Relaxed structures: amorphous SiO2/HfO2 with an oxide layer of 50% Ba and 50% Sm

Each slab has the added oxide between SiO2 below and HfO2 above. Learned potentials melted, quenched and relaxed it. DFT then relaxed only its middle, for up to 12 steps.

A slab (Ba4Hf24O106Si24Sm4), relaxed in r2SCAN:
162
Lattice="10.5 0 0 0 10.5 0 0 0 30" pbc="T T F"
O 4.412 6.795 5.456
O 7.144 5.593 5.558
O 6.762 8.245 5.596
O 9.366 8.758 5.604
O 7.743 0.365 5.79
O 1.712 7.989 5.787
O 9.973 4.476 6.039
O 1.966 5.513 5.992
Si 6.051 6.814 5.971
Si 2.872 6.86 6.177
Si 7.913 9.271 6.185
O 7.751 3.126 6.335
Si 8.308 4.665 6.361
Si 0.274 8.526 6.424
O 5.55 1.588 6.466
Si 7.18 1.645 6.665
Si 0.908 4.649 6.898
O 0.64 10.018 6.915
O 3.124 0.401 7.017
O 1.903 3.441 7.421
Si 4.538 0.977 7.584
O 5.881 6.712 7.583
O 10.245 7.582 7.624
O 8.402 5.485 7.758
O 3.268 7.054 7.755
O 7.734 9.245 7.834
Si 1.796 0.036 7.887
O 4.245 4.676 7.959
O 7.498 1.3 8.243
O 0.429 5.288 8.331
Si 4.544 6.226 8.341
Si 3.195 3.532 8.433
Si 9.655 6.299 8.409
O 5.365 10.351 8.434
O 4.045 2.17 8.542
O 1.057 1.199 8.781
Si 6.973 10.341 8.792
O 2.264 9.379 8.932
O 2.479 3.401 9.885
O 4.436 6.391 9.93
O 9.341 6.617 9.939
Si 1.666 1.975 10.141
O 7.196 10.116 10.363
Si 2.367 9.726 10.517
O 2.745 0.814 10.731
O 0.505 2.335 11.125
O 3.444 8.704 11.107
Si 4.407 7.414 11.193
O 5.884 7.993 11.167
O 0.975 9.528 11.314
Si 9.29 6.88 11.528
Si 6.986 9.06 11.642
O 8.295 8.111 11.785
O 0.241 7.209 12.187
Ba 5.912 2.024 12.29
O 8.818 5.491 12.279
O 3.943 6.604 12.523
Si 0.683 8.705 12.688
O 8.598 1.263 12.785
Sm 9.97 3.07 12.864
O 4.393 3.885 12.947
O 6.269 5.669 12.887
O 6.528 9.864 12.928
Si 4.72 5.354 13.309
O 9.879 9.318 13.435
Si 7.676 5.24 13.474
Si 9.399 0.336 13.824
O 7.785 3.684 13.793
O 1.885 8.83 13.756
O 0.279 1.175 14.142
O 4.676 1.36 14.471
Sm 2.679 0.357 14.713
O 0.17 3.989 14.77
O 7.978 6.211 14.76
O 4.473 5.651 14.873
O 0.927 6.54 15.148
O 8.56 0.077 15.195
Sm 3.043 7.374 15.249
Sm 6.097 10.31 15.184
O 4.155 9.283 15.352
Si 0.536 5.142 15.814
Ba 4.359 3.386 16.169
Ba 10.086 8.601 16.169
Ba 9.058 2.454 16.278
Si 8.077 5.932 16.357
O 2.009 1.094 16.694
O 9.606 5.438 16.682
O 6.595 1.219 16.909
O 1.643 4.577 16.873
O 7.129 4.732 16.886
O 7.843 7.358 17.119
O 2.07 8.276 17.102
Hf 1.57 1.137 18.545
O 3.519 5.662 18.459
O 0.283 2.767 18.588
O 5.629 9.647 18.647
O 0.335 9.851 18.606
O 8.157 9.901 18.625
O 8.112 2.702 18.72
O 5.548 2.942 18.701
Hf 6.846 1.021 18.813
Hf 6.936 4.41 18.901
Hf 1.877 4.589 18.923
O 6.109 6.302 18.888
O 0.802 6.428 18.898
Hf 7.024 8.137 18.878
O 2.862 2.646 19.033
Hf 1.779 8.343 18.976
O 2.813 10.251 19.418
O 8.581 4.824 19.99
O 8.591 7.876 20.087
Hf 9.592 2.766 20.201
Hf 4.471 6.197 20.157
O 3.357 7.889 20.172
Hf 9.557 9.902 20.212
Hf 4.36 2.966 20.324
Hf 9.904 6.328 20.318
Hf 4.484 9.646 20.287
O 8.388 1.053 20.509
O 0.458 1.082 20.646
O 5.42 1.052 20.589
O 0.516 4.494 20.684
O 5.796 4.488 20.721
O 3.212 4.613 20.663
O 5.85 8.09 20.727
O 0.51 8.189 20.753
O 4.591 2.81 22.388
O 9.845 2.809 22.364
O 4.59 6.309 22.387
O 9.844 6.308 22.364
O 4.59 9.809 22.388
O 9.844 9.808 22.364
O 1.873 2.802 22.573
O 7.118 2.811 22.572
O 1.872 6.304 22.57
O 7.117 6.309 22.572
O 1.873 9.805 22.573
O 7.115 9.81 22.574
Hf 0.758 4.553 22.849
Hf 0.758 8.055 22.849
Hf 0.759 1.054 22.852
Hf 6.003 1.06 22.869
Hf 6.003 4.559 22.87
Hf 6.003 8.058 22.869
Hf 3.338 2.803 23.971
Hf 8.595 2.808 23.952
Hf 3.337 6.303 23.969
Hf 8.595 6.307 23.951
Hf 3.338 9.803 23.971
Hf 8.594 9.808 23.951
O 4.633 1.057 24.343
O 9.886 1.058 24.319
O 4.634 4.557 24.345
O 9.889 4.555 24.32
O 4.634 8.055 24.344
O 9.887 8.059 24.318
O 2.19 1.053 24.392
O 7.447 1.061 24.387
O 2.191 4.553 24.387
O 7.449 4.56 24.388
O 2.19 8.053 24.387
O 7.448 8.058 24.386

A slab (Ba4Hf24O106Si24Sm4), relaxed in r2SCAN:
162
Lattice="10.5 0 0 0 10.5 0 0 0 30" pbc="T T F"
O 4.008 6.889 5.465
O 0.987 2.714 5.603
O 1.86 5.415 5.591
O 1.375 8.033 5.649
O 0.278 0.039 5.795
O 5.607 4.732 5.835
O 6.736 7.254 5.849
O 9.162 8.438 6.003
Si 2.464 6.873 6.061
O 5.872 1.86 6.186
Si 0.933 4.253 6.224
Si 5.41 6.345 6.159
O 9.908 4.815 6.33
Si 0.179 8.973 6.302
O 6.916 9.828 6.448
Si 1.073 1.298 6.454
Si 7.649 8.38 6.64
O 2.594 0.757 6.676
Si 6.163 3.413 6.652
O 7.766 3.491 6.671
Si 6.219 0.589 7.183
Si 8.824 4.387 7.47
O 2.664 7.051 7.681
O 1.383 4.031 7.754
O 5.21 6.527 7.757
O 4.829 0.07 7.879
O 0.377 8.959 7.9
O 0.527 1.597 7.984
Si 3.307 0.58 8.13
O 5.564 3.476 8.153
O 8.032 5.595 8.15
O 7.292 1.156 8.295
O 7.77 8.082 8.251
Si 3.836 6.4 8.608
Si 0.557 3.048 8.733
O 9.531 3.603 8.711
O 3.46 4.846 8.731
O 3.392 2.081 8.753
Si 4.21 3.451 9.017
O 2.446 10.055 9.093
Si 8.089 6.817 9.231
Si 1.14 9.066 9.357
Si 7.213 0.993 9.878
O 9.432 6.989 9.994
O 4.166 6.995 10.056
O 1.095 3.106 10.226
O 6.804 6.567 10.202
O 1.648 7.91 10.308
O 0.189 9.995 10.313
O 4.611 3.6 10.544
O 8.337 0.341 10.714
O 5.99 1.496 10.69
Si 5.508 6.982 11.014
Ba 0.623 5.719 11.154
Si 9.747 10.411 11.508
O 5.519 8.45 11.654
Si 4.489 4.289 11.987
O 5.142 5.774 12.1
O 3.845 1.113 12.189
Sm 1.845 2.323 12.186
O 10.329 1.151 12.291
Si 5.364 1.609 12.31
O 9.028 4.893 12.412
O 2.986 4.302 12.479
Ba 3.091 9.01 12.51
O 9.28 9.272 12.6
O 5.458 3.204 12.812
O 6.419 0.798 13.184
O 7.323 6.918 13.308
Si 8.594 5.96 13.508
Sm 6.663 9.013 13.506
Ba 8.609 2.656 13.691
O 9.89 7.015 13.809
O 0.789 3.189 13.899
Si 9.759 8.618 14.067
O 4.862 8.268 14.517
O 0.695 9.229 14.497
O 8.145 5.056 14.81
O 2.984 10.35 14.885
Ba 5.541 5.662 15.053
O 8.562 9.054 15.084
Si 0.811 2.857 15.469
Si 1.52 10.279 15.53
O 0.709 1.18 15.557
O 9.854 3.326 16.093
O 1.95 3.469 16.389
Sm 4.43 9.28 16.427
Hf 8.662 4.835 16.805
O 8.827 6.809 16.823
O 6.165 7.374 16.873
O 1.67 9.651 17.024
Hf 8.046 8.537 17.085
O 6.465 10.043 17.084
O 6.883 4.087 17.159
O 9.592 9.215 18.34
Sm 1.029 3.341 18.452
O 9.801 4.807 18.474
O 2.254 1.424 18.621
O 4.706 5.149 18.648
O 4.507 8.605 18.641
O 10.145 1.554 18.677
O 7.409 1.711 18.746
O 4.948 1.725 18.772
Hf 5.849 6.866 18.8
Hf 0.864 10.468 18.786
Hf 6.263 3.451 19.029
Hf 6.257 0.079 19.093
O 7.248 8.414 19.121
O 7.284 5.609 19.346
O 2.509 3.525 20.13
O 2.47 6.805 20.078
Hf 3.525 1.639 20.166
Hf 8.858 1.721 20.236
O 2.285 10.057 20.195
Hf 8.993 5.07 20.282
Hf 3.588 5.162 20.341
Hf 8.925 8.805 20.266
Hf 3.468 8.498 20.356
O 7.701 3.425 20.462
O 7.692 10.478 20.527
O 4.97 3.438 20.739
O 10.208 3.394 20.743
O 5.007 6.932 20.747
O 9.752 6.965 20.681
O 4.875 10.417 20.688
O 10.237 10.36 20.68
O 3.768 1.658 22.4
O 9.019 1.662 22.389
O 3.768 5.158 22.401
O 9.022 5.164 22.386
O 3.765 8.665 22.401
O 9.018 8.672 22.386
O 1.05 1.663 22.592
O 6.296 1.66 22.594
O 1.051 5.16 22.588
O 6.296 5.163 22.587
O 1.048 8.664 22.593
O 6.294 8.663 22.588
Hf 5.183 3.411 22.881
Hf 10.436 3.41 22.871
Hf 5.182 6.912 22.881
Hf 10.438 6.912 22.87
Hf 5.18 10.411 22.884
Hf 10.434 10.414 22.874
Hf 2.52 1.659 23.986
Hf 7.774 1.66 23.977
Hf 2.519 5.157 23.984
Hf 7.773 5.163 23.971
Hf 2.518 8.661 23.987
Hf 7.771 8.663 23.973
O 9.067 3.413 24.342
O 9.069 6.915 24.339
O 9.068 10.414 24.349
O 1.372 3.412 24.408
O 3.816 3.407 24.357
O 6.627 3.415 24.402
O 1.375 6.909 24.402
O 3.817 6.91 24.357
O 6.628 6.913 24.401
O 1.372 10.412 24.408
O 3.816 10.41 24.362
O 6.626 10.409 24.406

A slab (Ba4Hf24O106Si24Sm4), relaxed in r2SCAN:
162
Lattice="10.5 0 0 0 10.5 0 0 0 30" pbc="T T F"
O 7.545 0.778 5.481
O 10.329 0.141 5.597
O 1.851 8.677 5.708
O 4.796 1.503 5.824
O 2.401 5.958 5.926
O 2.276 0.732 5.974
O 6.737 3.185 5.993
Si 8.825 0.057 6.209
Si 6.364 1.635 6.238
O 4.416 7.71 6.21
O 8.548 8.969 6.204
Si 1.202 10.078 6.302
O 6.147 5.694 6.404
Si 2.773 7.508 6.362
O 2.776 3.269 6.484
Si 3.366 1.736 6.591
O 0.393 4.509 6.941
Si 2.027 4.667 6.894
Si 6.69 4.343 7.105
O 9.346 6.672 7.145
Si 5.548 6.995 7.166
Si 8.456 7.984 7.47
O 8.212 4.478 7.648
O 8.913 0.657 7.741
O 6.854 7.806 7.678
O 6.475 1.238 7.82
Si 9.656 5.201 7.756
O 0.888 9.844 7.892
O 2.497 7.604 7.961
O 3.584 1.217 8.107
O 5.593 3.934 8.247
O 2.55 5.073 8.382
O 4.798 6.534 8.526
Si 7.773 1.135 8.803
O 9.142 8.653 8.774
Si 3.217 6.475 8.872
Si 0.05 9.358 9.195
O 10.115 5.268 9.303
O 7.626 2.601 9.493
Si 3.899 1.212 9.672
Si 6.141 3.321 9.682
O 7.784 0.07 10.058
O 10.285 0.188 10.117
O 5.061 2.228 10.138
O 0.806 8.291 10.097
O 4.361 10.256 10.25
O 2.538 1.639 10.422
O 2.995 6.68 10.44
O 6.214 4.536 10.709
Ba 6.824 7.91 10.761
Si 9.908 5.088 10.929
Si 9.059 0.093 11.217
O 9.747 6.621 11.441
O 8.613 4.342 11.454
Si 0.128 7.951 11.541
O 0.697 4.397 11.59
O 9.418 9.051 11.815
Si 4.444 9.998 11.894
Si 2.411 1.686 12.036
Si 2.957 7.153 12.02
O 3.998 8.44 12.047
Si 7.121 4.634 12.121
O 8.658 1.038 12.382
O 5.932 10.078 12.443
O 0.839 1.829 12.458
O 6.974 6.188 12.514
O 1.444 7.743 12.459
O 3.352 0.495 12.594
O 2.757 3.178 12.643
Si 1.087 3.438 12.852
O 3.508 6.107 13.033
O 6.757 3.495 13.162
Sm 7.035 1.332 13.921
O 0.717 3.963 14.291
Ba 5.669 7.589 14.266
Ba 3.489 4.402 14.917
O 4.624 10.201 15.126
O 5.204 2.271 15.285
O 2.563 1.7 15.427
O 7.332 10.042 15.464
Si 4.055 1.159 15.644
O 3.812 6.888 15.825
O 8.281 2.148 15.912
O 9.627 5.99 16.151
O 0.116 0.476 16.284
Sm 9.967 3.659 16.258
Ba 1.229 7.654 16.34
O 6.4 5.523 16.433
Hf 8.766 0.126 16.774
O 6.43 7.907 16.832
Hf 5.648 9.817 16.893
Sm 6.421 3.246 17.097
Hf 8.092 6.58 17.208
O 4.042 0.846 17.257
Hf 1.776 1.002 17.35
Hf 4.78 6.544 17.483
O 9.045 8.554 17.462
O 6.792 0.729 17.76
O 0.786 2.777 17.849
O 8.337 4.492 17.897
O 1.769 9.521 17.899
O 4.666 4.481 17.98
O 2.471 6.127 18.072
O 4.622 8.725 18.246
O 8.966 0.159 18.808
O 8.441 6.765 19.259
O 1.987 1.011 19.378
O 6.095 2.697 19.353
O 5.332 6.509 19.541
O 0.487 7.749 19.595
Hf 9.234 8.698 19.557
Hf 7.405 1.181 19.651
O 8.861 2.618 19.773
Hf 5.099 4.445 19.939
Hf 8.677 4.687 19.854
Hf 1.85 6.157 19.872
Hf 1.86 9.477 19.901
Sm 0.614 2.381 20.238
Hf 4.916 8.443 20.207
O 3.048 7.665 20.3
O 0.13 4.847 20.45
O 6.849 9.881 20.473
O 3.244 4.777 20.611
O 0.02 10.087 20.642
O 6.937 4.847 20.697
O 3.674 10.016 20.665
O 1.689 3.473 22.269
O 5.19 3.473 22.267
O 8.692 3.475 22.265
O 1.682 8.724 22.262
O 5.191 8.723 22.262
O 8.701 8.725 22.262
O 5.19 0.748 22.458
O 1.689 0.751 22.456
O 8.692 0.751 22.453
O 1.687 5.999 22.458
O 5.189 5.998 22.459
O 8.69 6 22.454
Hf 6.94 4.884 22.749
Hf 10.438 4.882 22.75
Hf 3.437 10.137 22.745
Hf 6.943 10.136 22.744
Hf 10.44 10.132 22.747
Hf 3.437 4.883 22.752
Hf 5.19 2.22 23.849
Hf 8.692 2.218 23.847
Hf 1.687 7.471 23.846
Hf 5.19 7.47 23.845
Hf 8.691 7.47 23.845
Hf 1.689 2.217 23.851
O 3.44 3.513 24.224
O 6.941 3.512 24.22
O 10.436 3.51 24.223
O 3.436 8.763 24.213
O 6.942 8.763 24.213
O 10.44 8.762 24.225
O 3.439 1.071 24.273
O 6.941 1.071 24.272
O 10.44 1.067 24.274
O 3.438 6.324 24.274
O 6.94 6.322 24.272
O 10.437 6.319 24.274

A slab (Ba4Hf24O106Si24Sm4), relaxed in r2SCAN:
162
Lattice="10.5 0 0 0 10.5 0 0 0 29" pbc="T T F"
O 3.939 5.173 5.083
O 6.318 6.711 5.06
O 8.316 8.392 5.239
O 1.421 1.264 5.314
O 9.181 1.003 5.38
O 1.202 4.577 5.379
O 3.978 0.631 5.515
O 5.67 9.144 5.547
O 0.269 9.429 5.515
O 8.992 4.563 5.577
O 10.44 6.802 5.587
O 6.534 1.057 5.739
Si 5.37 5.598 5.752
Si 6.825 8.054 5.822
Si 0.126 0.5 5.898
O 6.305 4.277 5.909
Si 9.786 8.22 5.945
Si 2.709 4.539 5.971
Si 10.389 5.257 6.059
Si 5.329 0.082 6.189
Si 2.78 1.459 6.183
O 3.137 3.019 6.268
Si 7.97 1.132 6.462
Si 7.769 4.099 6.567
O 8.038 2.604 7.097
O 4.993 6.322 7.153
O 2.613 5.385 7.355
O 0.086 0.824 7.51
O 7.034 8.044 7.451
O 9.595 8.329 7.561
O 8.042 10.459 7.574
O 2.591 0.856 7.684
O 10.423 5.112 7.694
O 5.168 0.045 7.812
O 7.86 4.992 7.917
Si 8.206 8.943 8.139
Si 3.793 6.082 8.196
Si 1.27 0.757 8.611
Si 9.235 4.966 8.786
O 3.092 7.484 8.835
O 1.333 9.563 8.779
Si 4.941 0.787 9.218
O 5.199 2.295 9.502
O 4.459 5.391 9.513
O 9.003 6.278 9.701
Si 1.936 8.337 9.671
O 8.208 9.047 9.716
O 9.591 3.782 9.853
O 1.389 1.279 10.106
O 0.804 7.265 10.127
O 4.563 10.372 10.397
O 5.576 7.712 10.683
Si 4.673 6.437 10.764
Si 9.988 6.751 10.889
O 2.178 9.235 11.059
O 10.144 10.219 11.135
Si 1.217 0.037 11.243
Si 8.785 9.344 11.204
Si 9.557 3.923 11.511
O 3.151 6.627 11.459
Sm 5.028 3.03 11.768
O 9.255 7.877 11.801
O 10.194 5.443 11.859
O 8.086 3.707 12.104
O 7.687 10.09 12.051
O 0.125 2.904 12.24
O 5.135 5.563 12.157
O 2.911 2.931 12.281
Sm 5.539 9.443 12.265
O 1.55 0.72 12.656
Si 1.531 2.373 12.892
Si 3.832 6.431 12.936
O 5.231 1.17 13.047
O 4.177 7.894 13.471
Ba 7.859 1.672 13.905
O 3.213 5.397 14.008
O 5.277 3.656 14.131
Ba 7.541 5.492 14.152
O 1.605 2.45 14.496
O 6.638 8.872 14.473
Sm 3.868 1.834 14.785
Si 4.431 4.745 15.027
O 9.077 10.391 15.094
O 5.337 6.005 15.372
Ba 0.938 5.669 15.586
O 8.352 3.542 15.681
O 8.924 7.006 15.716
Sm 4.774 8.269 15.699
Hf 8.138 8.825 15.768
O 3.707 10.425 15.943
Ba 0.685 0.39 16.095
O 3.615 3.792 16.055
O 2.777 7.301 16.336
O 6.952 8.405 17.367
Hf 8.644 3.684 17.592
O 9.963 2.133 17.656
O 9.923 5.33 17.735
O 7.322 5.41 17.719
O 9.683 8.678 17.673
O 4.757 1.839 17.766
O 2.064 5.144 17.837
Hf 3.529 0.11 17.989
O 2.189 1.728 18.021
O 4.567 5.288 17.992
O 4.434 8.703 17.965
Hf 8.552 6.96 18.063
Hf 3.373 3.528 18.23
Hf 3.256 6.877 18.204
O 1.817 9.655 18.258
O 7.165 3.234 18.982
O 7.001 0.011 19.134
Hf 0.529 1.986 19.332
Hf 6.024 5.304 19.326
Hf 0.378 8.815 19.293
Hf 6.039 8.771 19.279
Hf 6.001 1.677 19.404
Hf 0.699 5.266 19.381
O 1.722 7.132 19.429
O 7.173 7.107 19.59
O 1.898 3.566 19.69
O 4.489 0.052 19.809
O 10.178 0.141 19.839
O 4.686 3.542 19.838
O 9.847 3.632 19.811
O 4.676 6.971 19.836
O 9.764 6.984 19.779
O 0.544 1.8 21.475
O 5.795 1.8 21.477
O 0.545 5.309 21.473
O 5.795 5.306 21.477
O 0.546 8.807 21.474
O 5.795 8.806 21.477
O 3.267 1.81 21.671
O 8.517 1.811 21.671
O 3.268 5.309 21.672
O 8.516 5.31 21.669
O 3.267 8.809 21.67
O 8.519 8.808 21.67
Hf 4.383 0.059 21.96
Hf 9.633 0.059 21.958
Hf 4.382 3.56 21.964
Hf 9.63 3.561 21.96
Hf 4.382 7.06 21.961
Hf 9.633 7.059 21.958
Hf 1.797 1.806 23.06
Hf 7.047 1.807 23.061
Hf 1.796 5.308 23.059
Hf 7.047 5.308 23.062
Hf 1.797 8.808 23.059
Hf 7.049 8.807 23.061
O 0.503 0.059 23.431
O 5.755 0.06 23.433
O 0.504 3.561 23.429
O 5.754 3.558 23.435
O 0.503 7.061 23.431
O 5.754 7.062 23.433
O 2.944 0.059 23.484
O 8.195 0.058 23.484
O 2.944 3.558 23.487
O 8.195 3.56 23.487
O 2.944 7.058 23.485
O 8.196 7.057 23.485

A slab (Ba4Hf24O106Si24Sm4), relaxed in r2SCAN:
162
Lattice="10.5 0 0 0 10.5 0 0 0 30" pbc="T T F"
O 1.486 5.811 5.365
O 2.027 2.975 5.621
O 1.448 0.438 5.659
O 0.643 8.482 5.721
O 9.312 0.175 6.04
O 3.98 1.221 6.036
O 10.128 4.132 6.118
Si 1.259 4.335 6.078
O 6.756 0.891 6.202
Si 1.515 7.2 6.274
O 5.111 9.277 6.282
Si 0.287 9.986 6.281
Si 2.407 1.551 6.355
O 3.102 7.544 6.488
Si 5.26 0.381 6.607
Si 8.188 0.898 7.014
Si 4.492 8.036 7.166
O 8.543 2.497 7.34
O 7.865 5.227 7.295
Si 9.067 4.085 7.373
O 5.612 6.841 7.361
O 1.867 4.511 7.581
O 0.76 6.857 7.68
O 0.387 9.993 7.904
O 2.063 1.444 7.985
O 5.217 0.581 8.207
Si 6.961 6.324 8.16
O 8.077 10.421 8.359
Si 0.943 5.465 8.501
O 10.018 4.666 8.624
O 7.754 7.709 8.593
O 4.125 8.691 8.623
Si 0.948 0.635 8.905
Si 7.728 9.178 9.321
Si 4.861 9.972 9.316
O 6.52 5.361 9.389
O 10.492 1.808 9.551
O 1.725 5.582 9.865
O 6.223 9.304 9.914
O 1.506 10.174 10.13
O 8.315 3.37 10.194
O 4.075 0.11 10.572
Si 7.284 4.582 10.605
O 8.719 9.371 10.562
Si 9.726 2.707 10.725
O 2.747 7.687 10.91
Si 2.51 6.075 11.158
Si 1.711 8.946 11.175
O 8.112 5.789 11.279
O 4.1 2.688 11.424
O 0.122 3.856 11.467
O 3.923 5.371 11.488
O 0.282 8.236 11.479
O 6.212 4.076 11.663
Si 4.599 1.171 11.777
O 9.418 1.677 11.91
Si 9.388 8.925 11.95
O 6.101 0.827 12.06
Si 4.666 4.031 12.192
O 1.529 5.821 12.416
Ba 5.307 8.33 12.615
O 2.267 9.394 12.619
O 8.403 7.9 12.695
Si 8.22 6.272 12.819
Si 0.388 4.688 12.858
O 9.658 10.01 13.1
O 3.791 0.828 13.175
Si 10.009 1.114 13.307
O 9.598 5.598 13.32
O 1.14 1.116 13.453
Si 2.423 0.151 13.69
O 4.585 3.99 13.773
O 6.944 6.217 13.757
O 0.868 4.013 14.185
Ba 6.613 1.273 14.57
O 9.301 1.722 14.58
Ba 1.634 7.329 14.64
O 5.833 9.179 14.774
O 2.554 9.926 15.098
O 4.034 6.928 15.451
Sm 7.32 7.669 15.602
O 9.597 7.702 15.728
Sm 4.81 4.751 15.974
Sm 0.269 3.792 16.395
Ba 10.444 0.285 16.536
O 6.171 2.95 16.52
Sm 4.283 8.859 16.504
O 1.383 5.806 16.849
O 6.641 5.806 16.757
O 1.733 2.233 16.859
O 7.407 0.377 16.967
Hf 10.387 7.061 17.414
O 1.208 8.681 17.438
O 6.272 8.432 17.464
O 9.34 2.608 17.809
O 9.438 5.248 17.838
Hf 7.325 2.194 17.892
O 3.53 4.16 17.992
O 3.639 0.134 18.459
Hf 7.454 5.813 18.551
O 3.434 7.576 18.596
O 8.637 7.66 18.564
O 9.198 10.349 18.631
Hf 2.498 2.386 18.675
Hf 7.319 9.609 18.7
Hf 2.429 5.635 18.873
O 7.503 3.895 19.108
Hf 2.112 9.331 19.115
O 1.2 0.792 19.222
O 1.131 3.861 19.208
O 6.419 1.02 19.323
O 0.758 6.763 19.341
Hf 9.525 3.859 19.674
O 6.089 6.316 19.814
O 5.847 9.142 20.086
Hf 4.723 0.411 20.248
Hf 10.025 0.367 20.294
Hf 4.658 7.468 20.305
Hf 9.74 7.582 20.384
O 3.486 2.001 20.494
O 8.888 5.691 20.548
O 0.644 9.109 20.47
O 9.075 2.161 20.622
O 3.27 5.887 20.646
O 8.562 9.247 20.755
O 3.393 9.252 20.753
O 4.622 0.445 22.389
O 9.869 0.455 22.378
O 4.626 3.948 22.387
O 9.87 3.952 22.381
O 4.626 7.44 22.392
O 9.873 7.449 22.382
O 2.095 0.44 22.573
O 7.341 0.455 22.581
O 2.095 3.94 22.575
O 7.343 3.957 22.586
O 2.099 7.439 22.58
O 7.344 7.452 22.584
Hf 3.211 2.192 22.867
Hf 8.457 2.205 22.866
Hf 3.213 5.688 22.87
Hf 8.459 5.704 22.87
Hf 3.212 9.191 22.872
Hf 8.456 9.204 22.864
Hf 0.622 0.443 23.961
Hf 5.873 0.45 23.975
Hf 0.623 3.941 23.965
Hf 5.872 3.95 23.977
Hf 0.624 7.441 23.966
Hf 5.874 7.448 23.979
O 4.579 2.2 24.344
O 9.829 2.2 24.337
O 9.827 5.699 24.343
O 9.826 9.204 24.335
O 1.771 2.189 24.388
O 7.022 2.202 24.397
O 1.768 5.688 24.389
O 4.576 5.692 24.352
O 7.021 5.704 24.403
O 1.767 9.19 24.389
O 4.575 9.197 24.351
O 7.018 9.202 24.394

A slab (Ba4Hf24O106Si24Sm4), relaxed in r2SCAN:
162
Lattice="10.5 0 0 0 10.5 0 0 0 30" pbc="T T F"
O 1.109 0.936 5.429
O 3.78 10.468 5.351
O 9.047 0.356 5.64
O 6.567 9.819 5.609
O 8.426 7.992 5.768
Si 2.573 0.771 6.11
Si 8.095 9.594 6.141
Si 10.237 1.318 6.264
O 10.096 2.97 6.274
O 6.473 6.124 6.266
Si 5.128 10.182 6.275
O 3.135 2.263 6.449
O 8.878 5.301 6.513
Si 7.968 6.648 6.623
O 5.051 3.951 6.794
O 5.435 1.147 6.957
Si 4.541 2.48 7.245
Si 9.962 4.317 7.237
O 4.681 8.892 7.16
Si 5.628 5.337 7.417
O 0.673 5.413 7.516
O 2.347 10.496 7.546
O 10.433 0.871 7.819
O 8.275 9.634 7.754
O 2.32 7.533 7.935
O 4.578 6.407 8.025
O 7.896 7.128 8.193
Si 3.906 7.888 8.174
Si 0.96 6.769 8.41
O 10.276 7.886 8.398
Si 1.273 0.52 8.65
O 6.603 4.826 8.616
O 9.624 3.639 8.683
Si 8.754 8.41 8.706
O 4.354 2.448 8.851
O 1.876 1.783 9.457
O 4.225 8.536 9.614
O 1.176 9.85 9.783
Si 3.12 2.727 9.868
O 2.514 4.22 9.853
O 1.117 6.345 9.963
Si 9.438 3.39 10.238
Si 6.772 4.873 10.228
O 8.242 8.639 10.229
O 9.606 1.819 10.537
O 7.967 3.886 10.684
O 5.72 0.14 10.806
Si 1.45 5.017 10.832
O 7.159 6.32 10.812
Si 4.699 9.383 10.908
O 0.063 4.188 11.046
O 5.414 4.417 11.001
O 3.689 2.433 11.366
Si 7.374 7.818 11.367
Si 1.593 9.625 11.354
O 3.251 9.865 11.528
O 5.739 8.277 11.66
Si 9.596 1.181 12.032
O 0.451 0.175 12.101
O 8.152 0.383 12.103
Si 4.942 3.237 12.071
Si 6.524 0.656 12.173
O 6.263 2.269 12.222
O 1.311 8.288 12.156
O 1.999 5.17 12.304
O 8.122 7.933 12.773
Ba 3.959 6.42 13.068
O 9.706 2.197 13.239
O 4.551 3.885 13.45
O 5.915 10.459 13.459
Sm 10.428 8.988 13.851
Ba 1.646 3.172 14.004
Ba 7.681 3.561 14.345
Sm 6.681 8.627 14.457
O 5.72 6.652 14.838
O 1.52 10.252 14.992
O 8.7 9.419 15.239
O 0.397 8.04 15.838
O 9.845 3.544 15.937
O 2.201 4.259 16.136
O 4.361 9.067 16.094
O 8.743 6.295 16.217
Hf 2.304 8.909 16.214
O 7.178 1.565 16.273
O 2.737 6.863 16.321
Hf 9.056 8.175 16.739
Sm 5.159 6.817 16.924
O 6.928 8.417 16.897
Ba 0.01 1.188 16.986
O 7.177 4.197 16.971
Si 2.196 5.486 17.12
Hf 9.264 4.787 17.287
Sm 5.846 10.37 17.35
Si 7.174 2.656 17.462
O 0.736 5.592 17.991
O 1.903 9.655 17.976
O 3.449 5.502 18.206
O 8.611 2.614 18.288
O 5.997 2.113 18.438
O 9.598 9.147 18.402
O 4.455 9.388 18.957
O 8.871 5.75 19.236
O 5.753 6.104 19.227
O 0.426 2.424 19.315
O 7.169 10.104 19.352
O 3.589 2.498 19.557
Hf 2.602 9.274 19.768
O 2.047 7.279 19.963
Hf 3.695 5.874 20.149
Hf 0.422 5.949 20.167
Hf 8.889 9.256 20.21
Hf 5.402 2.524 20.318
Hf 9.09 2.586 20.251
O 7.284 3.648 20.414
Hf 7.213 5.786 20.425
Hf 1.942 2.461 20.543
O 2.043 4.663 20.491
Hf 5.785 9.253 20.499
O 2.053 0.43 20.604
O 7.369 7.882 20.682
O 9.351 0.663 20.887
O 10.009 7.668 20.907
O 5.061 0.638 20.993
O 9.953 4.221 21.002
O 4.74 4.331 21.011
O 4.438 7.726 20.963
O 0.787 2.434 22.567
O 6.04 2.434 22.573
O 0.79 5.93 22.565
O 6.039 5.936 22.573
O 0.789 9.431 22.567
O 6.043 9.431 22.571
O 3.515 2.437 22.769
O 8.76 2.435 22.761
O 3.513 5.938 22.767
O 8.763 5.938 22.76
O 3.512 9.439 22.769
O 8.764 9.435 22.761
Hf 9.878 0.687 23.049
Hf 9.877 4.186 23.047
Hf 9.879 7.686 23.048
Hf 4.628 0.687 23.06
Hf 4.629 4.189 23.058
Hf 4.627 7.689 23.059
Hf 2.041 2.436 24.153
Hf 7.294 2.434 24.155
Hf 2.041 5.934 24.153
Hf 7.296 5.936 24.154
Hf 2.039 9.435 24.155
Hf 7.296 9.433 24.155
O 0.748 0.686 24.522
O 6.002 0.685 24.53
O 0.748 4.186 24.521
O 6.001 4.189 24.53
O 0.747 7.686 24.522
O 6.001 7.691 24.529
O 3.188 0.687 24.584
O 8.444 0.685 24.576
O 3.189 4.186 24.581
O 8.442 4.186 24.573
O 3.187 7.686 24.582
O 8.444 7.684 24.578
